Relaxed structures: amorphous SiO2/HfO2 with an oxide layer of 50% Eu and 50% Ho

Each slab has the added oxide between SiO2 below and HfO2 above. Learned potentials melted, quenched and relaxed it. DFT then relaxed only its middle, for up to 12 steps.

A slab (Eu4Hf24Ho4O108Si24), relaxed in r2SCAN:
164
Lattice="10.5 0 0 0 10.5 0 0 0 29" pbc="T T F"
O 6.974 1.133 5.048
O 4.211 0.313 5.229
O 9.504 0.503 5.238
O 8.792 3.213 5.238
O 1.548 0.157 5.272
Si 8.408 1.641 5.637
O 10.424 8.464 5.766
Si 5.689 0.572 5.899
Si 2.854 0.858 5.944
O 9.564 5.928 5.886
Si 0.152 10.073 5.932
O 3.076 2.492 6.019
Si 8.686 4.574 6.183
O 7.142 5.053 6.165
O 6.045 9.573 6.393
Si 9.586 7.378 6.663
O 4.683 4.481 6.782
O 8.088 7.968 6.762
O 5.433 1.809 6.935
Si 4.251 2.934 7.081
Si 5.97 5.375 7.228
O 8.391 1.663 7.271
O 5.741 6.997 7.307
Si 6.633 8.383 7.306
O 2.651 0.529 7.555
O 0.504 2.255 7.61
O 0.215 10.229 7.567
O 9.149 4.119 7.677
Si 9.465 2.589 8.073
Si 1.196 0.878 8.188
O 10.138 7.206 8.197
O 3.826 2.789 8.621
O 6.43 4.784 8.664
O 6.766 9.087 8.748
O 9.233 2.259 9.625
Si 0.234 7.356 9.69
O 1.046 1.058 9.821
O 2.035 4.386 9.756
O 1.81 7.82 9.752
Si 3.493 3.667 9.931
O 4.441 5.044 10.085
Si 6.047 5.347 10.127
Si 6.138 8.493 10.143
O 6.403 6.892 10.186
O 4.509 8.647 10.193
O 0.09 5.913 10.459
O 9.698 8.342 10.466
Si 10.384 1.854 10.684
Si 3.049 8.137 10.829
Si 1.045 4.732 10.984
O 0.299 3.305 11.342
O 7.196 9.064 11.258
O 3.6 3.044 11.385
O 6.524 4.722 11.553
Si 8.657 8.464 11.705
O 2.431 9.39 11.681
O 3.299 6.909 11.829
O 9.809 1.127 11.961
O 8.431 7.053 12.446
Ho 4.038 4.916 12.47
O 1.56 5.01 12.511
O 4.684 10.289 12.783
O 9.411 9.31 12.867
Si 3.16 9.913 13.032
Si 7 4.283 13.12
O 8.349 3.45 13.159
Si 9.204 0.38 13.289
O 7.664 0.614 13.59
O 2.369 0.736 13.609
O 5.637 3.552 13.619
Eu 10.425 3.728 13.74
Eu 5.672 1.238 13.965
Si 8.459 6.634 14.022
O 7.185 5.607 14.074
Eu 1.782 6.806 14.191
O 2.985 8.783 14.197
O 9.901 5.914 14.275
O 3.592 5.622 14.379
O 10.132 0.71 14.554
O 1.58 2.866 14.98
Si 2.356 1.452 15.059
O 8.177 7.861 15.094
O 3.912 1.897 15.461
Eu 3.322 4.14 15.921
O 5.497 10.326 15.924
O 1.582 5.475 16.116
Ho 10.363 9.681 16.086
O 1.42 8.066 16.186
O 1.839 0.48 16.276
Hf 6.899 8.925 16.27
Ho 3.491 8.999 16.33
O 5.253 7.686 16.544
O 8.287 10.292 16.788
Ho 5.061 1.393 17.712
Hf 1.29 6.509 17.724
O 3.997 5.043 17.782
O 7.027 2.562 17.936
O 3.129 2.584 18
O 10.112 5.246 17.969
O 6.881 5.398 18.105
O 10.138 7.8 18.05
O 7.214 7.955 18.065
O 0 10.461 18.075
O 10.326 2.399 18.183
O 3.17 7.555 18.152
Hf 5.175 6.544 18.299
O 3.519 10.324 18.256
Hf 8.537 1.194 18.39
Hf 1.622 1.217 18.471
Hf 8.6 6.383 18.568
O 6.425 0.108 18.711
O 1.695 5.018 19.308
Hf 10.411 3.892 19.544
Hf 6.82 3.841 19.581
Hf 3.452 3.951 19.552
Hf 10.388 9.101 19.636
Hf 3.142 8.912 19.663
Hf 7.02 9.103 19.716
O 8.697 10.258 19.831
O 5.093 2.562 19.945
O 5.122 8.036 19.927
O 1.608 10.282 19.919
O 8.61 4.963 19.961
O 5.123 5.162 19.951
O 1.6 2.538 20.09
O 8.512 2.46 20.076
O 8.639 7.72 20.148
O 1.489 7.76 20.076
O 3.337 3.68 21.735
O 6.849 3.678 21.738
O 10.345 3.68 21.738
O 3.341 8.927 21.73
O 6.849 8.928 21.732
O 10.344 8.928 21.731
O 3.339 1.151 21.93
O 6.845 1.15 21.927
O 10.342 1.151 21.932
O 3.343 6.4 21.93
O 6.841 6.398 21.926
O 10.341 6.399 21.931
Hf 1.591 2.267 22.221
Hf 5.092 2.264 22.214
Hf 8.594 2.268 22.219
Hf 1.591 7.514 22.212
Hf 5.093 7.514 22.215
Hf 8.592 7.516 22.213
Hf 3.34 4.928 23.322
Hf 6.842 4.931 23.321
Hf 10.341 4.929 23.324
Hf 3.341 10.175 23.317
Hf 6.844 10.179 23.317
Hf 10.342 10.176 23.318
O 1.591 0.822 23.747
O 5.093 0.824 23.739
O 8.591 0.826 23.746
O 1.594 3.632 23.698
O 5.089 3.633 23.686
O 8.597 3.634 23.696
O 1.59 6.076 23.745
O 5.093 6.076 23.748
O 8.588 6.077 23.744
O 1.594 8.879 23.687
O 5.093 8.883 23.685
O 8.595 8.882 23.688

A slab (Eu4Hf24Ho4O108Si24), relaxed in r2SCAN:
164
Lattice="10.5 0 0 0 10.5 0 0 0 29" pbc="T T F"
O 3.003 5.303 5.126
O 2.218 7.992 5.16
O 0.328 6.162 5.359
O 0.389 10.054 5.396
O 3.007 0.001 5.689
O 3.948 2.685 5.68
Si 1.937 6.441 5.664
O 8.006 0.011 5.817
O 5.602 4.932 5.906
O 9.13 8.247 5.886
Si 1.809 9.397 5.922
Si 4.059 4.326 5.972
O 8.254 5.712 6.124
Si 9.542 6.713 6.237
Si 9.46 9.825 6.18
Si 3.913 1.186 6.399
O 5.473 0.71 6.555
Si 6.841 5.403 6.904
Si 6.946 0.243 7.061
O 2.064 6.485 7.29
O 3.537 4.511 7.453
O 1.465 8.93 7.485
O 6.519 6.773 7.727
O 9.767 10.467 7.67
O 3.166 1.264 7.844
O 10.076 6.903 7.764
O 6.835 9.361 7.931
O 7.665 1.368 8.012
O 7.048 4.171 7.959
Si 1.074 7.456 8.125
Si 9.141 1.09 8.687
Si 6.793 7.977 8.786
O 10.055 2.446 8.922
Si 3.315 4.653 9.035
O 1.84 3.901 9.331
Si 3.296 0.889 9.445
Si 6.428 4.069 9.457
O 8.182 7.39 9.493
O 4.828 4.253 9.576
Si 0.265 3.651 9.739
O 9.762 4.941 9.716
O 3.184 6.094 9.726
O 1.041 7.487 9.703
O 3.918 9.93 9.796
O 5.794 8.216 10.032
O 6.813 2.618 10.108
O 8.957 0.662 10.245
O 1.878 1.089 10.204
O 4.294 1.903 10.239
Si 8.6 6.013 10.271
O 7.213 5.141 10.368
Si 2.061 6.75 10.719
Si 5.1 9.441 10.84
O 6.095 0.242 11.056
Si 5.683 1.824 11.051
O 0.226 2.9 11.271
O 2.717 7.945 11.534
Si 1.565 1.832 11.614
O 1.407 5.665 11.657
Ho 8.568 1.947 11.814
O 9.006 6.343 11.776
O 2.608 2.84 12.248
O 6.058 2.532 12.448
O 4.742 9.013 12.366
O 1.034 0.755 12.701
Si 3.568 7.968 12.907
Si 8.708 5.849 13.293
O 4.201 6.503 13.342
Eu 1.433 4.406 13.351
O 9.599 4.492 13.619
O 7.129 5.551 13.553
Eu 5.23 4.379 13.744
O 9.413 1.68 13.768
Si 0.365 1.011 14.181
O 2.616 8.316 14.163
O 9.097 7.077 14.253
O 3.174 4.135 14.645
O 1.133 2.319 14.957
O 0.254 10.259 15.146
O 3.703 0.621 15.395
O 5.27 2.696 15.364
Ho 3.387 6.806 15.512
Eu 6.962 7.055 15.474
Ho 9.431 3.391 15.559
Eu 10.403 8.106 15.664
Hf 3.147 2.466 15.798
O 5.163 5.528 15.916
O 1.329 6.025 15.913
O 5.065 8.409 15.908
O 7.898 1.983 16.042
O 8.207 5.089 16.138
O 8.218 8.72 16.24
Si 6.373 2.281 16.445
Hf 4.439 9.992 16.819
O 6.048 0.909 17.334
O 3.184 3.902 17.431
Ho 8.487 10.486 17.394
O 2.712 9.13 17.467
O 6.337 3.488 17.57
O 10.2 4.083 17.569
O 2.92 1.374 17.689
O 10.273 1.385 17.735
O 10.371 9.285 17.69
O 3.242 6.465 17.803
O 10.094 6.656 17.81
Hf 4.915 5.213 17.947
Hf 1.363 5.386 17.894
O 6.677 6.444 17.886
Hf 8.505 5.351 18.067
Hf 1.345 0.071 18.197
O 4.973 9.003 18.77
O 8.199 9.062 19.112
Hf 10.11 2.712 19.227
Hf 3.139 7.969 19.228
Hf 3.146 2.703 19.274
O 8.321 3.815 19.321
O 1.409 3.855 19.341
Hf 6.584 7.9 19.322
Hf 10.072 8.052 19.296
Hf 6.508 2.43 19.368
O 4.828 3.889 19.483
O 8.243 1.338 19.639
O 1.391 6.623 19.607
O 4.846 6.619 19.742
O 1.419 9.156 19.661
O 1.355 1.363 19.787
O 4.832 1.382 19.795
O 8.413 6.629 19.776
O 3.097 2.531 21.392
O 6.594 2.532 21.388
O 10.095 2.533 21.389
O 3.097 7.779 21.375
O 6.6 7.782 21.374
O 10.104 7.779 21.372
O 3.098 0.004 21.579
O 6.597 0.006 21.583
O 10.1 0.006 21.576
O 3.1 5.25 21.575
O 6.598 5.253 21.567
O 10.099 5.252 21.572
Hf 1.348 1.12 21.871
Hf 4.848 1.121 21.875
Hf 8.349 1.121 21.872
Hf 1.35 6.367 21.855
Hf 4.849 6.368 21.854
Hf 8.349 6.37 21.853
Hf 3.099 3.785 22.973
Hf 6.598 3.788 22.968
Hf 10.097 3.786 22.971
Hf 3.098 9.028 22.963
Hf 6.599 9.03 22.964
Hf 10.1 9.029 22.96
O 1.344 2.486 23.345
O 4.85 2.49 23.348
O 8.346 2.491 23.344
O 1.348 7.731 23.331
O 4.852 7.736 23.326
O 8.351 7.737 23.326
O 1.349 4.929 23.389
O 4.85 4.934 23.389
O 8.345 4.935 23.387
O 1.348 10.173 23.392
O 4.845 10.177 23.398
O 8.351 10.178 23.393

A slab (Eu4Hf24Ho4O108Si24), relaxed in r2SCAN:
164
Lattice="10.5 0 0 0 10.5 0 0 0 29" pbc="T T F"
O 7.656 1.917 5.349
O 2.867 2.865 5.314
O 5.545 3.432 5.28
O 0.218 3.483 5.275
O 0.972 0.906 5.412
O 0.403 8.743 5.469
O 8.999 10.304 5.468
O 10.279 6.094 5.586
O 8.203 4.44 5.685
Si 1.363 2.436 5.802
Si 7.058 3.302 5.897
Si 9.795 4.607 6.036
O 2.228 7.192 5.998
Si 0.024 10.211 5.99
Si 7.805 0.562 6.214
Si 4.264 2.882 6.16
Si 0.621 7.326 6.209
O 6.435 10.212 6.209
O 4.045 9.175 6.459
O 4.459 1.349 6.688
Si 3.308 7.849 7.007
Si 5.028 10.358 6.992
O 4.31 6.599 7.297
O 1.403 2.57 7.424
O 4.238 3.925 7.417
O 6.815 3.069 7.468
O 10.083 4.404 7.647
O 0.079 10.281 7.628
O 8.265 0.832 7.759
O 2.075 5.135 7.829
O 0.199 7.421 7.793
Si 3.682 5.298 8.051
Si 1.043 3.939 8.223
O 2.537 8.238 8.396
O 5.268 10.115 8.571
Si 9.358 0.05 8.68
Si 6.643 3.62 9.029
Si 1.157 7.713 9.068
O 6.376 5.246 9.155
O 9.954 1.386 9.572
O 3.669 5.301 9.7
O 5.548 2.714 9.834
O 8.074 3.361 9.759
O 1.391 3.755 9.783
O 8.608 6.609 9.788
O 8.682 9.667 9.837
O 6.245 7.976 9.94
O 1.228 6.352 10.027
Si 5.394 9.395 10.028
Si 7.043 6.501 10.108
O 0.77 8.835 10.139
Si 2.199 5.087 10.344
Si 9.052 2.364 10.555
O 3.982 8.903 10.663
O 5.678 0.262 10.923
Si 4.937 1.742 11.02
O 3.323 1.704 11.053
Si 8.656 10.2 11.42
O 8.24 1.279 11.472
O 9.996 3.301 11.468
Ho 9.524 5.717 11.505
O 7.091 5.922 11.656
Si 0.638 8.821 11.783
O 2.091 4.695 11.921
Eu 1.391 2.11 12.044
O 10.239 10.194 11.984
O 3.335 6.922 12.194
Si 3.581 8.537 12.169
O 0.035 7.467 12.332
O 7.762 9.239 12.279
O 5.355 2.438 12.487
O 2.088 9.209 12.45
Si 2.934 5.615 13.052
O 4.338 4.773 13.207
O 4.554 8.919 13.376
Si 4.464 3.169 13.635
O 9.128 5.344 13.596
O 2.971 2.541 13.813
Eu 6.946 5.188 13.78
O 0.016 1.989 14.203
O 2.052 5.829 14.339
Ho 7.4 8.972 14.328
O 5.337 3.378 14.973
O 6.909 6.958 14.964
O 9.481 8.574 15.093
Eu 10.457 5.946 15.193
O 7.731 0.524 15.273
Eu 3.517 8.891 15.332
O 1.878 10.367 15.387
Hf 9.019 1.993 15.486
O 7.873 3.624 15.501
Ho 1.748 2.061 15.583
O 1.459 7.797 16.077
O 5.741 9.243 16.115
Hf 0.258 9.512 16.189
O 0.851 4.025 16.255
Hf 6.269 3.386 16.805
O 10.23 1.022 16.866
O 5.219 1.636 17.045
Hf 6.66 0.169 17.113
Ho 7.033 7.104 17.108
O 5.853 5.297 17.224
O 8.894 5.905 17.211
O 7.838 2.033 17.508
O 2.704 2.373 17.551
O 3.145 5.677 17.635
O 3.434 8.781 17.557
O 8.058 9.152 17.575
Hf 1.777 4.138 18.002
Hf 2.002 7.41 18.013
O 0.422 8.867 18.19
O 0.759 5.955 18.628
O 5.467 3.505 18.82
O 5.747 0.022 18.92
Hf 4.166 1.897 18.908
O 0.095 3.497 18.901
O 5.597 7.279 18.908
Hf 9.181 2.134 19.019
Hf 4.657 5.415 18.99
Hf 9.408 5.376 19.032
Hf 4.501 9.001 19.217
Hf 9.22 8.971 19.151
O 3.218 0.221 19.624
O 8.606 0.296 19.631
O 3.105 3.815 19.609
O 8.207 3.782 19.588
O 8.483 7.173 19.586
O 3.09 7.353 19.688
O 4.321 2.003 21.238
O 9.572 2.004 21.24
O 4.324 5.505 21.24
O 9.574 5.505 21.241
O 4.323 9.003 21.24
O 9.573 9.003 21.239
O 1.794 2.002 21.434
O 7.045 2.001 21.433
O 1.794 5.5 21.435
O 7.045 5.501 21.435
O 1.795 8.999 21.435
O 7.044 9.001 21.435
Hf 2.908 0.251 21.722
Hf 8.158 0.251 21.722
Hf 2.908 3.75 21.723
Hf 8.16 3.75 21.723
Hf 2.909 7.25 21.724
Hf 8.159 7.252 21.723
Hf 0.323 1.999 22.823
Hf 5.572 1.999 22.823
Hf 0.323 5.499 22.826
Hf 5.573 5.499 22.825
Hf 0.323 8.998 22.825
Hf 5.573 8.999 22.823
O 1.468 0.249 23.245
O 6.718 0.249 23.246
O 4.276 0.254 23.196
O 9.527 0.253 23.197
O 1.469 3.749 23.249
O 6.719 3.749 23.248
O 4.277 3.753 23.195
O 9.526 3.753 23.197
O 1.467 7.247 23.248
O 6.717 7.249 23.247
O 4.276 7.253 23.199
O 9.526 7.255 23.199

A slab (Eu4Hf24Ho4O108Si24), relaxed in r2SCAN:
164
Lattice="10.5 0 0 0 10.5 0 0 0 29" pbc="T T F"
O 1.528 5.65 5.184
O 10.086 7.745 5.283
O 4.692 8.739 5.325
O 2.846 0.21 5.433
O 2.357 2.89 5.385
O 7.409 8.107 5.372
O 0.362 1.265 5.459
O 3.949 4.829 5.809
O 2.122 8.178 5.804
Si 1.901 1.433 5.947
Si 2.369 4.428 5.939
Si 0.961 7.053 5.865
O 8.904 10.155 5.853
Si 8.849 8.543 6.005
Si 3.306 9.261 6.031
O 8.444 2.309 6.085
O 6.804 4.389 6.098
Si 5.981 8.136 6.135
Si 9.491 1.085 6.305
Si 5.364 5.053 6.579
O 5.612 6.641 6.619
Si 8.04 3.655 6.908
O 9.398 4.539 7.16
O 1.598 4.3 7.394
O 0.579 6.617 7.383
O 6.166 9.104 7.443
O 1.927 1.31 7.58
O 8.875 8.168 7.579
O 3.611 9.394 7.631
O 9.86 1.13 7.892
Si 0.256 5.11 7.898
O 5.057 4.369 8.01
O 7.438 3.297 8.385
Si 4.966 9.235 8.522
Si 0.757 1.27 8.697
Si 6.077 3.818 9.124
Si 8.8 8.133 9.212
O 4.837 7.905 9.43
O 5.037 0.041 9.486
O 0.134 5.118 9.479
O 1.189 10.427 9.5
O 0.772 2.391 9.838
O 8.321 6.747 9.926
O 10.232 8.404 9.869
O 7.732 9.158 9.899
O 6.594 5.015 10.042
O 5.184 2.925 10.102
O 2.3 8.051 10.088
Si 1.086 9.098 10.368
Si 3.788 7.955 10.666
Si 7.738 5.625 10.947
Si 4.909 0.114 11.108
Si 0.117 5.249 11.085
Si 0.542 2.421 11.472
Si 7.356 9.143 11.492
O 4.004 9.33 11.524
O 9.068 4.936 11.559
O 4.149 6.63 11.567
O 6.45 0.004 11.654
O 0.738 6.564 11.705
Si 5.103 2.915 11.751
O 0.967 4.011 11.769
O 4.353 1.409 11.86
O 9.57 2.018 11.855
O 6.229 8.065 11.919
O 1.119 9.518 11.959
O 1.627 1.582 12.368
O 6.572 2.843 12.351
O 6.908 5.802 12.361
Si 5.563 6.718 12.504
O 8.553 9.208 12.526
O 4.062 3.832 12.601
Eu 7.917 1.224 13.111
Ho 2.443 5.563 13.095
Si 1.481 0.16 13.184
Eu 10.449 8.069 13.473
O 4.923 6.608 13.946
O 2.136 7.578 13.932
O 2.894 10.413 13.942
O 0.32 5.738 14.148
O 0.217 0.011 14.165
Eu 3.823 2.055 14.38
Eu 8.853 4.604 14.522
O 8.532 2.473 14.71
O 6.017 1.212 14.816
Ho 3.741 8.633 15.076
O 2.921 5.326 15.236
O 2.041 2.431 15.597
O 6.927 4.59 15.656
O 10.091 7.771 15.687
Hf 5.085 5.437 15.794
Hf 1.298 6.439 15.828
O 4.715 3.401 15.872
Ho 0.01 1.743 16.143
Hf 6.798 2.468 16.132
O 9.955 3.968 16.217
O 5.497 7.577 16.227
O 2.283 8.039 16.453
O 8.403 1.392 17.037
O 4.123 9.756 17.124
Ho 2.698 3.706 17.292
Hf 9.295 7.961 17.496
O 1.126 0.288 17.594
O 4.281 5.405 17.554
O 1.218 5.512 17.599
O 8.757 6.146 17.61
O 7.823 9.263 17.63
Hf 5.88 8.876 17.687
O 6.096 2.286 17.981
Hf 2.395 9.265 18.129
O 0.689 2.877 18.195
Hf 9.639 4.377 18.207
O 0.459 8.139 18.562
Hf 8.082 1.211 19.044
O 3.32 2.435 18.983
O 8.468 3.115 19.093
O 5.831 7.682 19.124
O 3.014 7.629 19.155
Hf 1.179 1.313 19.365
Hf 4.611 6.156 19.388
Hf 1.321 6.478 19.454
O 9.853 0.451 19.729
Hf 5.12 2.485 19.687
O 6.295 0.531 19.775
O 5.799 4.553 19.785
O 2.584 10.399 19.801
O 2.818 5.173 19.889
O 10.188 5.313 19.854
O 1.078 1.274 21.488
O 4.579 1.272 21.49
O 8.081 1.275 21.489
O 1.081 6.522 21.487
O 4.58 6.522 21.485
O 8.079 6.524 21.487
O 1.084 3.996 21.683
O 4.582 3.995 21.684
O 8.082 3.997 21.683
O 1.086 9.247 21.685
O 4.582 9.246 21.685
O 8.082 9.248 21.684
Hf 2.833 5.11 21.971
Hf 6.332 5.111 21.971
Hf 9.833 5.111 21.97
Hf 2.834 10.361 21.975
Hf 6.332 10.361 21.974
Hf 9.834 10.361 21.972
Hf 1.082 2.524 23.072
Hf 4.582 2.525 23.074
Hf 8.082 2.525 23.072
Hf 1.083 7.774 23.072
Hf 4.582 7.773 23.072
Hf 8.081 7.775 23.071
O 2.83 1.233 23.444
O 6.332 1.232 23.444
O 9.832 1.229 23.444
O 2.834 6.482 23.441
O 6.33 6.481 23.442
O 9.831 6.479 23.442
O 2.833 3.674 23.501
O 6.333 3.673 23.498
O 9.832 3.67 23.495
O 2.833 8.923 23.503
O 6.332 8.922 23.5
O 9.833 8.919 23.495

A slab (Eu4Hf24Ho4O108Si24), relaxed in r2SCAN:
164
Lattice="10.5 0 0 0 10.5 0 0 0 29" pbc="T T F"
O 2.196 9.582 5.086
O 3.457 1.497 5.225
O 4.907 9.695 5.244
O 2.229 6.995 5.371
O 3.56 4.339 5.468
O 10.252 8.343 5.601
Si 3.481 10.419 5.656
Si 1.383 8.343 5.805
O 7.583 8.795 5.856
Si 2.72 5.62 6.135
Si 3.714 2.834 6.155
Si 6.082 9.27 6.321
O 9.355 0.16 6.441
O 10.402 2.577 6.366
O 1.267 4.969 6.455
Si 9.071 9.065 6.512
O 5.261 2.635 6.675
O 6.335 0.138 7.136
Si 0.986 3.529 7.129
Si 9.438 1.567 7.222
O 5.471 8.047 7.185
O 2.467 2.821 7.252
O 3.37 10.364 7.296
O 7.912 2.169 7.375
O 3.667 6.087 7.381
O 1.453 8.596 7.411
Si 6.341 1.71 7.491
O 9.073 8.654 8.101
Si 4.519 7.212 8.193
Si 2.511 9.425 8.314
O 0.241 3.894 8.503
O 10.253 1.353 8.616
O 9.43 6.233 8.841
O 7.07 6.921 8.814
O 3.45 8.221 8.904
O 6.062 1.845 9.091
Si 8.515 7.523 9.068
O 6.706 4.37 9.396
O 1.754 10.291 9.413
O 4.871 6.279 9.527
Si 10.283 5.039 9.554
Si 0.562 0.767 9.863
Si 6.416 5.885 9.911
Si 6.192 3.032 10.198
O 1.088 5.713 10.307
O 8.426 8.271 10.498
O 1.246 1.986 10.695
O 9.434 4.312 10.719
O 9.991 0.052 10.863
O 4.785 3.319 10.872
O 0.426 8.231 11.005
O 7.398 2.732 11.319
Si 9.57 9.053 11.34
O 6.864 6.105 11.412
Ho 3.422 4.743 11.525
Si 1.113 6.871 11.505
O 2.741 7.059 11.648
Si 8.703 3.483 11.886
O 5.139 8.255 12.019
Si 0.996 2.417 12.232
O 2.888 9.651 12.303
O 9.839 2.388 12.476
Si 3.637 8.193 12.496
O 1.635 3.814 12.613
O 0.407 6.405 12.835
O 8.857 9.154 12.774
Ho 6.91 7.697 12.94
O 8.541 4.369 13.236
O 1.473 1.247 13.264
O 4.167 4.971 13.35
Si 2.27 10.333 13.64
Eu 9.591 0.423 14.058
O 3.481 7.776 14.063
O 0.974 9.447 14.078
O 7.443 0.966 14.345
O 6.809 6.033 14.441
Si 7.858 4.851 14.645
Eu 0.665 5.178 14.552
O 3.382 10.46 14.805
O 6.11 8.765 14.92
O 6.887 3.576 15.166
Eu 4.78 4.866 15.3
Si 7.296 2.027 15.539
O 9.105 5.182 15.611
Hf 4.241 8.768 15.605
O 9.195 9.319 15.585
O 2.476 4.891 15.939
O 0.614 6.942 15.942
Hf 0.677 9.126 16.098
O 8.796 1.959 16.192
O 0.901 0.615 16.274
O 4.519 6.767 16.441
Ho 7.301 9.76 16.352
O 6.159 1.361 16.535
O 2.521 8.521 16.787
Hf 2.331 6.509 17.115
Ho 9.262 6.669 17.47
Eu 1.995 2.023 17.56
O 4.992 9.043 17.633
O 7.056 5.617 17.683
O 0.199 3.356 17.861
O 4.211 3.422 17.855
O 10.449 8.595 17.915
O 7.459 8.152 17.966
Hf 9.215 1.98 18.212
Hf 5.666 6.974 18.2
O 7.364 2.908 18.279
O 8.231 0.226 18.363
Hf 5.517 1.929 18.42
O 0.923 5.963 18.428
O 3.633 0.868 18.53
O 3.61 6.257 18.732
O 0.402 0.918 18.981
O 9.084 5.617 19.399
Hf 4.12 9.669 19.407
Hf 0.307 4.471 19.549
Hf 7.393 4.549 19.471
Hf 0.413 9.551 19.547
O 5.846 0.351 19.646
Hf 4.015 4.517 19.594
Hf 7.397 9.438 19.587
O 5.752 5.674 19.813
O 2.185 3.575 19.945
O 2.267 8.864 19.927
O 9.204 3.119 20.038
O 5.656 8.313 20.005
O 5.587 3.168 20.081
O 9.179 8.671 20.155
O 0.437 4.452 21.7
O 3.937 4.451 21.702
O 7.439 4.453 21.701
O 0.437 9.7 21.683
O 3.934 9.699 21.682
O 7.436 9.7 21.684
O 0.439 1.929 21.891
O 3.942 1.926 21.891
O 7.441 1.929 21.892
O 0.438 7.174 21.883
O 3.939 7.174 21.885
O 7.438 7.174 21.884
Hf 2.19 3.043 22.187
Hf 5.69 3.043 22.188
Hf 9.189 3.044 22.187
Hf 2.188 8.291 22.167
Hf 5.689 8.291 22.167
Hf 9.189 8.29 22.167
Hf 0.439 0.454 23.27
Hf 3.939 0.452 23.27
Hf 7.44 0.454 23.271
Hf 0.438 5.71 23.28
Hf 3.938 5.711 23.281
Hf 7.438 5.71 23.281
O 2.19 9.665 23.635
O 5.687 9.665 23.634
O 9.191 9.663 23.635
O 2.19 1.604 23.706
O 5.691 1.603 23.709
O 9.19 1.603 23.709
O 2.186 4.418 23.656
O 5.688 4.419 23.655
O 9.187 4.418 23.656
O 2.187 6.86 23.7
O 5.688 6.861 23.702
O 9.188 6.86 23.702

A slab (Eu4Hf24Ho4O108Si24), relaxed in r2SCAN:
164
Lattice="10.5 0 0 0 10.5 0 0 0 29" pbc="T T F"
O 2.8 1.732 5.06
O 3.78 4.45 5.153
O 2.109 9.531 5.292
O 5.702 6.305 5.408
O 2.849 6.98 5.485
Si 3.501 2.99 5.842
Si 4.111 5.93 5.804
O 8.087 7.658 5.878
Si 2.239 0.499 5.99
Si 1.842 8.138 6.134
O 0.204 7.961 6.19
O 4.866 2.257 6.332
O 8.111 5.045 6.281
Si 7.133 6.383 6.28
O 0.777 1.049 6.417
O 9.102 10.183 6.396
Si 9.228 8.556 6.648
O 8.94 2.442 6.705
Si 9.775 1.052 7.005
O 2.535 3.349 7.107
O 3.264 0.193 7.272
Si 8.142 3.76 7.306
O 4.159 5.885 7.428
O 6.579 3.515 7.584
O 2.259 8.384 7.703
Si 5.511 2.351 7.806
O 6.653 6.576 7.822
O 4.837 8.443 7.836
O 8.918 8.432 8.238
Si 3.508 9.333 8.166
Si 5.133 6.892 8.271
O 6.283 1.079 8.452
O 9.939 0.973 8.624
Si 2.794 3.078 8.676
O 8.663 4.085 8.817
O 4.367 2.756 8.875
O 1.88 1.864 9.236
O 2.333 4.47 9.419
O 3.561 9.678 9.709
Si 0.436 1.478 9.841
O 4.868 6.595 9.811
Si 8.395 8.519 9.775
Si 6.808 0.851 9.955
O 7.781 10.026 10.07
Si 9.385 4.076 10.265
O 7.446 2.2 10.421
O 7.277 7.416 10.372
O 10.196 2.708 10.546
O 0.054 5.235 10.46
Si 1.711 5.268 10.73
O 5.534 0.52 10.912
O 9.527 8.356 10.895
O 1.909 6.895 11.046
O 0.713 0.461 11.122
Si 5.784 7.095 11.057
Si 4.426 9.863 11.066
O 8.376 4.506 11.452
O 5.164 8.511 11.537
O 2.379 4.542 11.994
O 3.344 10.397 12.089
O 5.777 5.933 12.17
Eu 8.969 6.545 12.236
Eu 6.754 3.155 12.272
Si 1.776 0.063 12.378
Ho 9.025 10.076 12.396
Si 1.625 7.444 12.62
O 1.22 9.074 12.708
O 7.884 1.384 12.945
O 0.316 6.709 13.187
Ho 3.866 5.291 13.264
O 8.062 8.346 13.278
O 4.843 3.039 13.388
O 1.862 1.206 13.497
O 2.939 7.146 13.493
O 9.956 0.342 14.084
O 0.199 3.083 14.327
Hf 8.968 2.144 14.463
O 7.645 3.714 14.501
Si 1.528 2.256 14.702
Si 7.489 8.127 14.81
O 2.806 3.276 14.869
O 6.021 8.771 14.913
Si 4.423 3.011 14.951
O 7.476 6.492 15.119
O 4.966 4.547 15.402
O 8.592 8.735 15.84
O 4.979 1.881 15.942
Hf 6.824 4.789 15.986
O 1.38 1.436 16.102
Ho 10.186 10.236 16.147
O 8.704 1.425 16.236
Eu 5.197 10.027 16.436
O 6.969 3.432 17.558
O 6.652 5.98 17.75
O 3.696 8.641 17.664
O 0.114 8.709 17.67
Eu 8.664 7.428 17.817
O 6.523 8.668 17.805
O 3.522 0.726 17.927
O 6.634 0.784 17.915
O 3.307 3.233 17.921
O 10.337 3.194 17.917
O 10.403 5.962 17.869
O 3.55 6.011 18.001
O 10.317 0.73 18.123
Ho 1.702 7.241 18.115
Hf 1.59 2.087 18.204
Hf 5.043 2.149 18.233
Hf 8.628 2.065 18.223
Hf 5.092 7.331 18.427
Hf 10.348 4.704 19.402
Hf 3.321 4.65 19.464
Hf 6.933 4.761 19.477
O 8.636 8.914 19.469
Hf 10.474 9.809 19.504
Hf 3.403 9.94 19.49
Hf 6.856 9.96 19.486
O 5.197 3.612 19.581
O 8.547 3.563 19.618
O 1.579 3.541 19.653
O 1.736 8.786 19.661
O 1.677 0.828 19.86
O 5.091 0.891 19.927
O 8.453 0.894 19.894
O 1.633 6.012 19.916
O 8.54 6.075 19.863
O 5.089 8.798 19.86
O 5.206 6.086 19.987
O 3.363 4.934 21.568
O 6.863 4.933 21.57
O 10.362 4.935 21.571
O 3.363 10.182 21.568
O 6.862 10.183 21.569
O 10.361 10.184 21.568
O 3.363 2.21 21.764
O 6.863 2.211 21.766
O 10.363 2.211 21.765
O 3.363 7.461 21.766
O 6.864 7.46 21.765
O 10.364 7.462 21.762
Hf 1.612 1.098 22.05
Hf 5.113 1.097 22.053
Hf 8.612 1.099 22.053
Hf 1.612 6.348 22.053
Hf 5.113 6.348 22.053
Hf 8.613 6.348 22.053
Hf 3.363 3.684 23.151
Hf 6.863 3.685 23.154
Hf 10.363 3.684 23.154
Hf 3.363 8.934 23.153
Hf 6.864 8.933 23.152
Hf 10.363 8.933 23.151
O 1.616 4.978 23.525
O 5.109 4.979 23.526
O 8.61 4.98 23.528
O 1.611 10.228 23.524
O 5.112 10.228 23.526
O 8.611 10.228 23.526
O 1.612 2.537 23.576
O 5.113 2.538 23.577
O 8.613 2.539 23.578
O 1.612 7.788 23.578
O 5.114 7.788 23.578
O 8.615 7.787 23.578
